Relaxed structures: P63/mmc Mg(0001) on P42/mnm MoO2(101)

13 cells of Mg(0001) on 4 of MoO2(101), with [2-750] along [10-1]; the film is strained by +0.1% and −1.0% in the plane and +0.3% along its normal. The learned potential PET-MAD placed the film on the substrate, for up to three pairs of terminations. DFT then relaxed up to 6 Å on each side of the interface, with the rest of the substrate held and the rest of the film rigid, and the same atoms of each slab alone.

The interface (Mg65Mo40O80), relaxed in r2SCAN+rVV10:
185
Lattice="0 11.2157 0 -9.8239 -5.6079 0 0 0 36" pbc="T T F"
O -8.702 -4.188 6.527
O -8.486 -1.38 6.528
O -3.574 -1.38 6.528
O -8.702 1.42 6.527
O -3.791 1.42 6.527
O -8.486 4.228 6.528
O -3.574 4.228 6.528
O -3.791 7.028 6.527
Mo -7.523 -2.96 7.265
Mo -9.663 -0.155 7.265
Mo -4.751 -0.155 7.265
Mo -7.523 2.648 7.265
Mo -2.611 2.648 7.265
Mo -9.663 5.453 7.265
Mo -4.751 5.453 7.265
Mo -2.611 8.256 7.265
O -6.011 -1.676 7.724
O -6.268 1.129 7.726
O -1.356 1.129 7.726
O -6.011 3.932 7.724
O -1.099 3.932 7.724
O -6.268 6.737 7.726
O -1.356 6.737 7.726
O -1.099 9.54 7.724
O -8.448 -2.546 8.876
O -8.743 0.258 8.879
O -3.831 0.258 8.879
O -8.448 3.062 8.876
O -3.536 3.062 8.876
O -8.743 5.865 8.879
O -3.831 5.866 8.879
O -3.536 8.67 8.876
Mo -7.304 -4.114 9.438
Mo -4.974 -1.311 9.435
Mo -7.304 1.494 9.438
Mo -2.392 1.494 9.438
Mo -4.974 4.297 9.435
Mo -0.062 4.297 9.435
Mo -2.392 7.102 9.438
Mo -0.062 9.905 9.435
O -5.9 -2.975 10.196
O -6.377 -0.17 10.197
O -1.465 -0.17 10.197
O -5.9 2.633 10.196
O -0.988 2.633 10.196
O -6.377 5.438 10.197
O -1.465 5.438 10.197
O -0.988 8.241 10.196
O -8.349 -4.14 11.225
O -8.839 -1.339 11.226
O -3.927 -1.339 11.226
O -8.349 1.468 11.225
O -3.437 1.468 11.225
O -8.839 4.268 11.226
O -3.927 4.268 11.226
O -3.437 7.076 11.225
Mo -7.368 -0.193 11.971
Mo -2.456 -0.193 11.971
Mo -4.912 2.611 11.971
Mo 0 2.611 11.971
Mo -7.368 5.415 11.971
Mo -2.456 5.415 11.971
Mo -4.912 8.219 11.971
Mo 0 8.219 11.971
O -6.008 1.048 12.517
O -6.283 3.846 12.512
O -5.989 6.649 12.523
O -1.363 9.453 12.524
O -6.288 -1.752 12.567
O -1.076 1.042 12.578
O -1.395 3.828 12.555
O -1.081 6.655 12.583
O -8.759 -2.554 13.647
O -3.557 0.207 13.605
O -8.443 0.262 13.631
O -8.763 3.044 13.601
O -3.865 2.986 13.622
O -3.526 5.778 13.591
O -8.418 5.858 13.633
O -3.789 8.605 13.562
Mo -2.414 -1.336 14.138
Mo -4.884 7.035 14.123
Mo -7.33 -1.287 14.184
Mo -5.042 1.479 14.165
Mo -0.04 1.473 14.197
Mo -2.461 4.193 14.187
Mo -7.277 4.294 14.156
Mo -0.043 7.124 14.217
O -6.279 -2.914 14.901
O -6.407 2.614 14.937
O -5.824 5.396 14.874
O -0.986 -0.2 14.957
O -5.955 -0.144 15.017
O -1.082 5.356 14.982
O -1.485 8.213 14.966
O -1.456 2.591 15.073
O -3.486 -1.394 15.857
O -4.087 1.445 15.936
O -8.288 4.334 15.869
O -3.869 7.025 15.902
O -3.381 4.132 16.035
O -8.341 -1.199 16.111
O -8.864 1.683 16.144
O -8.833 -4.122 16.155
Mo -9.805 0.067 16.499
Mo -7.242 -3.191 16.572
Mo -4.681 -0.266 16.789
Mo -2.616 2.267 16.799
Mo -9.714 5.156 16.779
Mo -4.74 5.327 16.823
Mo -2.699 8.236 16.802
Mo -7.472 2.861 16.969
O -6.173 6.615 17.133
O -5.956 3.933 17.282
O -1.264 9.46 17.317
O -5.904 -1.806 17.401
O -1.249 0.949 17.37
O -6.387 1.016 17.84
O -1.282 6.603 17.769
O -1.19 3.642 17.937
Mg -7.442 -0.73 17.952
Mg -9.658 -3.411 18.16
Mg -2.201 -0.284 18.611
Mg -0.411 8.193 18.639
Mg -4.608 -2.029 19.014
Mg -3.121 6.491 19.043
Mg -4.785 1.149 19.14
Mg -0.385 5.096 19.145
Mg -6.452 6.88 19.123
Mg -2.651 3.375 19.291
Mg -5.538 4.066 19.27
Mg -8.485 4.753 19.33
Mg -7.606 1.653 19.428
Mg -7.738 -2.805 21.406
Mg -2.395 9.604 21.536
Mg -0.154 0.582 21.573
Mg -5.444 -0.659 21.693
Mg -3.103 1.424 21.703
Mg -1.594 6.626 21.709
Mg -4.683 7.541 21.669
Mg -8.447 0.11 21.753
Mg -6.067 2.364 21.81
Mg -9.193 3.127 21.755
Mg -0.874 3.579 21.802
Mg -3.845 4.563 21.778
Mg -6.906 5.361 21.766
Mg -9.405 -3.287 24.29
Mg -4.115 -1.993 24.29
Mg -7.138 -1.13 24.29
Mg -1.848 0.164 24.29
Mg -4.871 1.027 24.29
Mg -7.894 1.889 24.29
Mg -2.604 3.183 24.29
Mg -5.626 4.046 24.29
Mg -8.649 4.909 24.29
Mg -0.337 5.34 24.29
Mg -3.359 6.203 24.29
Mg -6.382 7.066 24.29
Mg -1.092 8.36 24.29
Mg -7.647 -2.863 26.891
Mg -5.38 -0.706 26.891
Mg -8.403 0.156 26.891
Mg -0.09 0.588 26.891
Mg -3.113 1.451 26.891
Mg -6.136 2.313 26.891
Mg -9.158 3.176 26.891
Mg -0.846 3.607 26.891
Mg -3.869 4.47 26.891
Mg -6.891 5.333 26.891
Mg -1.601 6.627 26.891
Mg -4.624 7.49 26.891
Mg -2.357 9.647 26.891
Mg -9.402 -3.287 29.514
Mg -4.113 -1.993 29.514
Mg -7.135 -1.13 29.514
Mg -1.846 0.164 29.514
Mg -4.868 1.027 29.514
Mg -7.891 1.89 29.514
Mg -2.601 3.184 29.514
Mg -5.624 4.047 29.514
Mg -8.647 4.91 29.514
Mg -0.334 5.341 29.514
Mg -3.357 6.204 29.514
Mg -6.38 7.066 29.514
Mg -1.09 8.361 29.514

The strained slab of P63/mmc Mg(0001) alone (Mg65), relaxed in r2SCAN+rVV10:
65
Lattice="0 11.2157 0 -9.8239 -5.6079 0 0 0 24" pbc="T T F"
Mg -9.398 -3.303 6.785
Mg -4.109 -2.01 6.782
Mg -7.13 -1.146 6.78
Mg -1.841 0.149 6.781
Mg -4.863 1.011 6.779
Mg -7.886 1.871 6.785
Mg -2.597 3.169 6.782
Mg -5.621 4.03 6.78
Mg -8.643 4.891 6.778
Mg -0.329 5.324 6.782
Mg -3.354 6.186 6.785
Mg -6.375 7.05 6.782
Mg -1.085 8.345 6.781
Mg -7.648 -2.883 9.401
Mg -5.382 -0.724 9.401
Mg -8.404 0.136 9.403
Mg -0.092 0.566 9.403
Mg -3.113 1.43 9.402
Mg -6.136 2.295 9.402
Mg -9.158 3.155 9.404
Mg -0.849 3.588 9.403
Mg -3.87 4.451 9.403
Mg -6.893 5.313 9.398
Mg -1.604 6.608 9.4
Mg -4.626 7.472 9.405
Mg -2.359 9.626 9.402
Mg -9.402 -3.307 11.998
Mg -4.112 -2.013 11.998
Mg -7.135 -1.15 11.998
Mg -1.845 0.144 11.998
Mg -4.868 1.007 11.998
Mg -7.891 1.869 11.998
Mg -2.601 3.164 11.998
Mg -5.624 4.026 11.998
Mg -8.647 4.889 11.998
Mg -0.334 5.32 11.998
Mg -3.357 6.183 11.998
Mg -6.379 7.046 11.998
Mg -1.09 8.34 11.998
Mg -7.644 -2.883 14.6
Mg -5.377 -0.726 14.6
Mg -8.4 0.137 14.6
Mg -0.087 0.568 14.6
Mg -3.11 1.431 14.6
Mg -6.133 2.293 14.6
Mg -9.156 3.156 14.6
Mg -0.843 3.587 14.6
Mg -3.866 4.45 14.6
Mg -6.889 5.313 14.6
Mg -1.599 6.607 14.6
Mg -4.622 7.47 14.6
Mg -2.354 9.627 14.6
Mg -9.4 -3.307 17.222
Mg -4.11 -2.012 17.222
Mg -7.133 -1.15 17.222
Mg -1.843 0.145 17.222
Mg -4.866 1.007 17.222
Mg -7.888 1.87 17.222
Mg -2.599 3.164 17.222
Mg -5.621 4.027 17.222
Mg -8.644 4.89 17.222
Mg -0.332 5.321 17.222
Mg -3.354 6.184 17.222
Mg -6.377 7.046 17.222
Mg -1.087 8.341 17.222
